Relaxed surfaces of MoWB2 (I41md)

Miller indices refer to the conventional cell with roughly a = 3.1 Å, c = 16.8 Å. A slab's termination, or an adsorbate's site, needn't be the most stable one. Unless it was free, the lattice is the bulk crystal's, which may come from another functional.

A (001) slab (8 B, 4 Mo and 4 W atoms), relaxed in LDA with the first 8 atoms held:
16
Lattice="3.0922 0 0 0 3.0922 0 0 0 30.4991" pbc="T T F"
B 0 1.546 11.567
Mo 1.546 0 12.267
W 0 1.546 14.045
B 1.546 0 14.735
B 1.546 1.546 15.764
Mo 0 0 16.463
W 1.546 1.546 18.242
B 0 0 18.932
B 0 0 7.605
Mo 1.546 1.546 8.033
W 0 0 9.857
B 1.546 1.546 10.52
B 1.546 0 19.987
Mo 0 1.546 20.642
W 1.546 0 22.471
B 0 1.546 22.897

A (112) slab (20 B, 10 Mo and 10 W atoms), relaxed in LDA with the first 16 atoms held:
40
Lattice="4.3731 0 0 0 8.6739 0 0 0 24.0025" pbc="T T F"
W 2.187 1.786 10.111
W 1.093 6.123 10.111
B 0 2.454 10.285
B 3.28 6.791 10.285
B 3.28 3.174 11.602
B 0 7.511 11.602
Mo 1.093 3.851 11.778
Mo 2.187 8.188 11.778
W 0 1.235 12.227
W 3.28 5.572 12.227
B 2.187 1.903 12.401
B 1.093 6.24 12.401
B 1.093 2.623 13.718
B 2.187 6.96 13.718
Mo 3.28 3.3 13.894
Mo 0 7.637 13.894
B 0.016 0.01 7.435
B 3.264 4.347 7.435
Mo 2.195 0.61 7.735
B 2.216 2.976 7.746
Mo 1.085 4.947 7.735
B 1.064 7.313 7.746
W 0.002 2.332 8.044
W 3.278 6.669 8.044
B 1.079 3.72 9.512
B 2.201 8.057 9.512
Mo 0.032 0.064 9.726
Mo 3.248 4.401 9.726
W 2.216 0.677 14.285
W 1.064 5.013 14.285
B 0.019 1.354 14.482
B 3.261 5.691 14.482
Mo 1.084 2.732 15.973
Mo 2.196 7.069 15.973
W 0.008 0.119 16.263
B 3.246 2.091 16.295
W 3.272 4.456 16.263
B 0.033 6.428 16.295
B 2.208 0.711 16.589
B 1.072 5.048 16.589

A (110) slab (20 B, 10 Mo and 10 W atoms), relaxed in LDA:
40
Lattice="4.3731 0 0 -2.1865 8.3937 0 0 0 24.5795" pbc="T T F"
B 1.071 4.775 7.403
B -1.067 7.799 7.376
Mo -1.095 5.449 7.549
W 1.09 7.135 7.563
B 2.152 0.675 8.001
B 0.019 3.542 8.082
Mo -0.016 1.17 8.486
W 2.188 3.004 8.493
B -1.086 4.701 9.594
Mo 1.072 5.437 9.611
W -1.071 7.144 9.603
B 1.095 7.869 9.611
B 0.003 0.52 10.608
Mo 2.182 1.204 10.628
W 0.009 2.983 10.622
B 2.186 3.663 10.614
B 1.097 4.703 11.771
Mo -1.093 5.416 11.763
W 1.102 7.166 11.766
B -1.092 7.872 11.773
B 2.19 0.507 12.808
Mo 0 1.219 12.817
W 2.195 2.969 12.814
B 0.002 3.676 12.806
B -1.09 4.717 13.971
Mo 1.089 5.401 13.951
W -1.084 7.18 13.957
B 1.093 7.86 13.966
B 0.007 0.504 14.986
Mo 2.165 1.24 14.969
W 0.022 2.947 14.976
B 2.188 3.672 14.968
Mo -1.11 5.367 16.094
W 1.095 7.201 16.087
B -1.074 7.738 16.498
B 1.058 4.872 16.579
Mo -0.002 1.252 17.03
W 2.184 2.938 17.017
B 2.164 0.578 17.177
B 0.026 3.603 17.203

A (105) slab (20 B, 10 Mo and 10 W atoms), relaxed in LDA with the first 16 atoms held:
40
Lattice="3.0922 0 0 -1.5461 11.4113 0 0 0 25.6722" pbc="T T F"
Mo 1.546 1.88 10.815
W 0 4.235 10.883
B 0 6.547 10.91
B 0 0.318 11.479
B 1.546 9.925 11.919
B 1.546 3.696 12.488
Mo 1.546 6.014 12.521
W 0 8.37 12.589
Mo 0 11.196 13.09
W 0 2.14 13.157
B 0 4.452 13.184
B 1.546 9.634 13.753
B 1.546 7.83 14.194
B 1.546 1.601 14.762
Mo 1.546 3.919 14.796
W 0 6.275 14.863
B 0 2.674 7.576
B 1.546 7.887 7.976
W 1.546 1.137 8.112
B 0 8.546 8.122
Mo 1.546 10.146 8.112
Mo 1.546 3.942 8.574
W 0 6.339 8.647
B 0 2.425 9.278
B 0 0.593 9.662
B 1.546 5.82 10.207
Mo 1.546 8.14 10.272
W 0 10.441 10.293
W 0 0.02 15.418
Mo 0 9.126 15.369
B 0 2.335 15.472
B 1.546 7.569 16.019
B 1.546 5.747 16.402
Mo 1.546 1.822 17.031
W 0 4.216 17.093
Mo 0 7.025 17.566
W 1.546 9.437 17.561
B 0 11.03 17.627
B 0 0.264 17.712
B 1.546 5.458 18.094
